Relaxed surfaces of Ba5Nb3O13 (P63/m)

Miller indices refer to the conventional cell with roughly a = 10.7 Å, c = 8.0 Å. A slab's termination, or an adsorbate's site, needn't be the most stable one. Unless it was free, the lattice is the bulk crystal's, which may come from another functional.

A (10-11) slab with H added as an adsorbate (20 Ba, 1 H, 12 Nb and 52 O atoms, net moment 1 μB), relaxed in r2SCAN with the first 23 atoms held:
85
Lattice="10.8602 0 0 5.4301 12.2997 0 0 0 28.9881" pbc="T T F"
O 4.735 2.379 6.776
Ba 6.499 4.327 7.54
O 11.105 9.536 7.916
O 1.821 2.915 8.003
O 12.877 6.828 8.119
Nb 3.617 2.691 8.206
Ba 11.289 12.135 8.17
O 8.481 5.452 8.838
Ba 8.536 8.517 8.846
Nb 12.061 8.252 8.915
O 6.987 2.316 8.967
O 4.411 4.155 9.056
Ba 11.101 4.703 9.143
O 6.62 6.563 9.067
O 13.805 12.072 9.142
O 10.14 2.238 9.237
O 3.832 1.233 9.352
Nb 8.523 1.511 9.69
O 10.619 7.45 9.786
Ba 4.078 6.557 10.142
O 8.367 10.711 10.111
Ba 1.304 0.757 10.232
O 13.281 8.828 10.172
Nb 7.812 5.751 10.695
O 11.214 11.772 10.776
O 12.725 5.481 11.161
Ba 5.425 2.341 11.381
O 9.343 4.949 11.415
O 8.018 7.467 11.365
Nb 9.561 11.245 11.44
O 8.295 1.452 11.525
O 6.389 4.868 11.47
Ba 13.583 10.94 11.747
O 5.475 11.101 11.663
O 11.817 2.708 11.922
O 3.411 0.425 12.262
Ba 10.664 7.195 12.404
Nb 1.865 4.197 12.5
O 4.571 7.425 12.612
O 9.765 9.841 12.624
O 3.58 3.688 12.98
Ba 6.888 9.223 13.134
Ba 9.379 3.063 13.347
O 12.671 8.63 13.496
O 6.482 2.478 13.866
O 11.676 4.881 13.865
Nb 14.387 8.122 13.975
Ba 5.588 5.117 14.074
O 12.871 11.913 14.222
O 4.439 9.618 14.527
Ba 2.654 1.357 14.705
O 7.947 10.857 14.947
Nb 6.679 1.071 15.049
O 10.8 1.369 15.018
O 9.863 7.436 15.013
O 8.234 4.837 15.123
O 6.909 7.354 15.074
Ba 10.829 9.968 15.104
O 3.524 6.85 15.326
O 5.024 0.514 15.684
H 10.807 1.928 15.806
Nb 8.441 6.55 15.79
Ba 14.949 11.572 16.208
O 2.928 3.471 16.318
Ba 12.165 5.768 16.335
O 7.828 1.605 16.415
O 5.601 4.85 16.689
Nb 7.717 10.797 16.781
O 12.438 11.066 17.126
O 6.096 10.07 17.223
O 2.439 0.232 17.336
O 9.632 5.746 17.422
Ba 5.143 7.6 17.353
O 11.835 8.159 17.433
O 9.252 9.987 17.502
Nb 4.158 4.05 17.563
O 7.761 6.84 17.648
Ba 7.68 3.808 17.653
Ba 4.962 0.17 18.296
Nb 12.638 9.616 18.285
O 3.351 5.479 18.359
O 14.424 9.363 18.523
O 5.11 2.772 18.57
Ba 9.746 7.987 18.939
O 11.501 9.943 19.699

A (10-11) slab with H added as an adsorbate (20 Ba, 1 H, 12 Nb and 52 O atoms, net moment 1 μB), relaxed in r2SCAN with the first 23 atoms held:
85
Lattice="10.8602 0 0 5.4301 12.2997 0 0 0 28.9881" pbc="T T F"
O 4.735 2.379 6.776
Ba 6.499 4.327 7.54
O 11.105 9.536 7.916
O 1.821 2.915 8.003
O 12.877 6.828 8.119
Nb 3.617 2.691 8.206
Ba 11.289 12.135 8.17
O 8.481 5.452 8.838
Ba 8.536 8.517 8.846
Nb 12.061 8.252 8.915
O 6.987 2.316 8.967
O 4.411 4.155 9.056
Ba 11.101 4.703 9.143
O 6.62 6.563 9.067
O 13.805 12.072 9.142
O 10.14 2.238 9.237
O 3.832 1.233 9.352
Nb 8.523 1.511 9.69
O 10.619 7.45 9.786
Ba 4.078 6.557 10.142
O 8.367 10.711 10.111
Ba 1.304 0.757 10.232
O 13.281 8.828 10.172
Nb 7.816 5.753 10.696
O 11.214 11.775 10.778
O 12.729 5.472 11.154
Ba 5.428 2.344 11.385
O 9.345 4.95 11.418
O 8.022 7.468 11.365
Nb 9.559 11.249 11.44
O 8.293 1.454 11.525
O 6.391 4.871 11.472
Ba 13.582 10.943 11.747
O 5.472 11.106 11.669
O 11.818 2.7 11.942
O 3.409 0.43 12.259
Ba 10.671 7.198 12.406
Nb 1.869 4.197 12.502
O 4.574 7.439 12.614
O 9.763 9.848 12.629
O 3.585 3.694 12.983
Ba 6.893 9.23 13.138
Ba 9.382 3.065 13.353
O 12.677 8.645 13.5
O 6.489 2.489 13.875
O 11.686 4.897 13.862
Nb 14.394 8.135 13.98
Ba 5.592 5.127 14.077
O 12.906 11.936 14.227
O 4.451 9.623 14.545
Ba 2.654 1.369 14.712
O 9.872 7.441 15.014
O 7.925 10.879 14.952
Nb 6.682 1.078 15.054
O 10.802 1.432 15.098
O 8.241 4.843 15.126
O 6.918 7.364 15.078
Ba 10.831 9.974 15.106
O 3.53 6.858 15.326
O 5.025 0.5 15.664
Nb 8.45 6.557 15.793
H 10.854 1.977 15.893
Ba 14.956 11.59 16.223
O 2.937 3.481 16.319
Ba 12.173 5.781 16.335
O 7.791 1.606 16.453
O 5.606 4.868 16.693
Nb 7.723 10.814 16.79
O 12.438 11.072 17.115
O 2.462 0.248 17.347
Ba 5.153 7.621 17.349
O 6.105 10.095 17.253
O 9.642 5.757 17.424
O 11.843 8.165 17.437
O 9.26 9.991 17.491
Nb 4.163 4.067 17.566
Ba 7.681 3.826 17.665
O 7.768 6.848 17.651
Ba 4.981 0.191 18.287
Nb 12.644 9.628 18.28
O 3.353 5.496 18.359
O 14.433 9.387 18.507
O 5.117 2.791 18.574
Ba 9.752 8.003 18.94
O 11.511 9.959 19.696

A (10-11) slab (20 Ba, 12 Nb and 52 O atoms), relaxed in r2SCAN with the first 23 atoms held:
84
Lattice="10.8602 0 0 5.4301 12.2997 0 0 0 28.9881" pbc="T T F"
O 4.735 2.379 6.776
Ba 6.499 4.327 7.54
O 11.105 9.536 7.916
O 1.821 2.915 8.003
O 12.877 6.828 8.119
Nb 3.617 2.691 8.206
Ba 11.289 12.135 8.17
O 8.481 5.452 8.838
Ba 8.536 8.517 8.846
Nb 12.061 8.252 8.915
O 6.987 2.316 8.967
O 4.411 4.155 9.056
Ba 11.101 4.703 9.143
O 6.62 6.563 9.067
O 13.805 12.072 9.142
O 10.14 2.238 9.237
O 3.832 1.233 9.352
Nb 8.523 1.511 9.69
O 10.619 7.45 9.786
Ba 4.078 6.557 10.142
O 8.367 10.711 10.111
Ba 1.304 0.757 10.232
O 13.281 8.828 10.172
Nb 7.814 5.756 10.695
O 11.214 11.776 10.775
O 12.73 5.486 11.165
Ba 5.428 2.339 11.38
O 9.348 4.957 11.411
O 8.019 7.471 11.364
Nb 9.561 11.247 11.441
O 8.29 1.454 11.524
O 6.396 4.868 11.475
Ba 13.583 10.941 11.749
O 5.475 11.109 11.679
O 11.815 2.715 11.91
O 3.414 0.424 12.27
Ba 10.673 7.2 12.405
Nb 1.869 4.196 12.499
O 4.582 7.441 12.613
O 9.77 9.842 12.623
O 3.584 3.685 12.979
Ba 6.896 9.233 13.145
Ba 9.37 3.082 13.337
O 12.682 8.63 13.505
O 6.495 2.473 13.862
O 11.685 4.874 13.87
Nb 14.398 8.119 13.984
Ba 5.593 5.115 14.078
O 12.851 11.89 14.213
O 4.452 9.6 14.573
Ba 2.682 1.374 14.735
O 10.79 1.207 14.805
Nb 6.704 1.067 15.043
O 9.872 7.445 15.009
O 7.973 10.863 14.96
O 8.249 4.842 15.119
O 6.92 7.357 15.07
Ba 10.839 9.975 15.104
O 3.537 6.828 15.318
O 5.052 0.539 15.709
Nb 8.453 6.558 15.788
O 2.985 3.486 16.312
Ba 12.188 5.758 16.34
Ba 14.961 11.558 16.25
O 7.9 1.602 16.373
O 5.646 4.865 16.697
Nb 7.742 10.804 16.795
O 12.435 11.08 17.132
O 6.126 10.077 17.249
O 2.461 0.242 17.345
Ba 5.165 7.611 17.341
O 9.65 5.749 17.418
O 11.855 8.159 17.428
O 9.279 9.998 17.515
Ba 7.73 3.797 17.636
Nb 4.205 4.063 17.569
O 7.785 6.862 17.643
Ba 4.976 0.179 18.313
Nb 12.649 9.622 18.278
O 3.39 5.486 18.366
O 14.444 9.396 18.483
O 5.161 2.778 18.568
Ba 9.767 7.986 18.942
O 11.53 9.933 19.708
